Relaxed structures from a DFT study of the aqueous half-reaction [MoOF4(OH)]²⁻ + H⁺ + e⁻ ⇌ [MoF4(OH)2]²⁻

They can include metastable forms and fragments. Learned potentials proposed many of the starting structures.

A dissolved species (4 F, 1 H, 1 Mo and 2 O atoms, charge -2, doublet), relaxed in B3LYP-D4 in a continuum of water:
8
pbc="F F F"
Mo 0.283 0.038 0.194
F 0.291 0.565 -1.792
F -0.944 1.585 0.369
F 1.441 -1.452 -0.405
F 1.873 1.284 0.176
O 0.446 -0.253 1.868
O -1.269 -1.114 -0.23
H -2.122 -0.654 -0.179

A dissolved species with 12 outer waters (4 F, 25 H, 1 Mo and 14 O atoms, charge -2, doublet), relaxed in B3LYP-D4 in a continuum of water:
44
pbc="F F F"
Mo -0.971 1.583 -0.282
F 1.165 1.653 -0.715
F -0.962 2.549 -2.041
F -0.536 3.297 0.603
F -0.883 -0.117 -1.297
O -2.641 1.65 -0.055
O -0.379 0.583 1.288
H 0.179 1.036 1.962
O 0.034 -4.162 -2.012
H 0.636 -4.862 -1.717
H 0.558 -3.324 -1.94
O 2.675 3.005 1.036
H 2.142 2.565 0.332
H 3.589 2.734 0.865
O 1.391 1.777 3.104
H 1.953 1.166 3.602
H 1.978 2.206 2.43
O 2.655 -0.448 0.22
H 2.446 -0.61 1.152
H 2.104 0.328 -0.026
O 2.235 0.695 -3.024
H 1.909 1.154 -2.218
H 2.011 -0.238 -2.832
O -1.758 -3.518 0.026
H -1.166 -2.99 0.616
H -1.176 -3.789 -0.721
O 1.223 -1.716 -1.823
H 0.418 -1.173 -1.663
H 1.79 -1.497 -1.05
O -0.021 1.621 -4.425
H 0.818 1.248 -4.074
H -0.446 1.976 -3.616
O -0.079 -2.045 1.628
H 0.806 -2.248 1.291
H -0.19 -1.066 1.469
O -0.633 3.72 3.311
H 0.066 3.063 3.498
H -0.707 3.663 2.337
O -3.656 -0.658 2.143
H -3.701 -1.036 1.233
H -3.58 -1.43 2.722
O -3.727 -1.719 -0.423
H -3.02 -2.413 -0.339
H -4.547 -2.212 -0.576

A dissolved species with 12 outer waters (4 F, 25 H, 1 Mo and 14 O atoms, charge -2, doublet), relaxed in B3LYP-D4 in a continuum of water:
44
pbc="F F F"
Mo -0.094 1.537 -0.431
F 1.849 1.94 -0.934
F -0.422 2.976 -1.809
F 0.235 2.921 0.981
F -0.013 0.246 -1.949
O -1.744 1.364 -0.062
O 0.659 0.185 0.78
H 0.134 -0.634 0.927
O -1.994 -1.521 -2.643
H -1.856 -2.225 -1.961
H -1.256 -0.899 -2.485
O -2.611 2.49 -3.405
H -3.068 1.77 -2.919
H -1.821 2.684 -2.857
O -1.041 -1.879 1.561
H -0.699 -2.394 2.307
H -1.641 -1.195 1.959
O -3.79 0.41 -1.836
H -3.291 0.751 -1.071
H -3.238 -0.354 -2.137
O -2.557 0.217 2.427
H -2.581 0.6 1.529
H -1.907 0.8 2.887
O 1.217 -3.917 -1.21
H 1.659 -4.135 -0.375
H 1.592 -3.037 -1.478
O 2.114 -1.508 -2.086
H 2.796 -1.019 -1.567
H 1.34 -0.909 -2.073
O 3.008 0.149 1.996
H 3.007 -0.493 2.721
H 2.092 0.112 1.593
O 3.848 0.169 -0.689
H 3.186 0.885 -0.828
H 3.768 -0.006 0.272
O -1.467 -3.406 -0.715
H -0.524 -3.632 -0.902
H -1.419 -2.875 0.111
O -0.677 2.008 3.438
H -0.334 2.365 2.592
H 0.087 1.566 3.839
O 2.697 2.928 2.342
H 2.895 1.967 2.316
H 1.862 3 1.843
